Relaxed structures: bilayer MoCoTeO6

The layers stand free in vacuum.

One layer alone (2 Co, 2 Mo, 12 O and 2 Te atoms), relaxed in r2SCAN+rVV10:
18
Lattice="5.0284 0 0 0 5.2201 0 0 0 30.24" pbc="T T F"
O 4.246 1.502 15.762
O 0.783 3.718 15.762
Mo 0 2.61 16.795
Te 2.514 0 17.318
O 1.31 1.653 17.713
O 3.718 3.567 17.713
O 3.627 0.94 18.549
O 1.401 4.28 18.549
Co 2.514 2.61 19.281
Co 0 0 19.721
O 1.114 1.67 20.452
O 3.915 3.55 20.452
O 3.825 0.956 21.289
O 1.203 4.264 21.289
Te 0 2.61 21.684
Mo 2.514 0 22.207
O 1.732 1.109 23.239
O 3.296 4.111 23.239
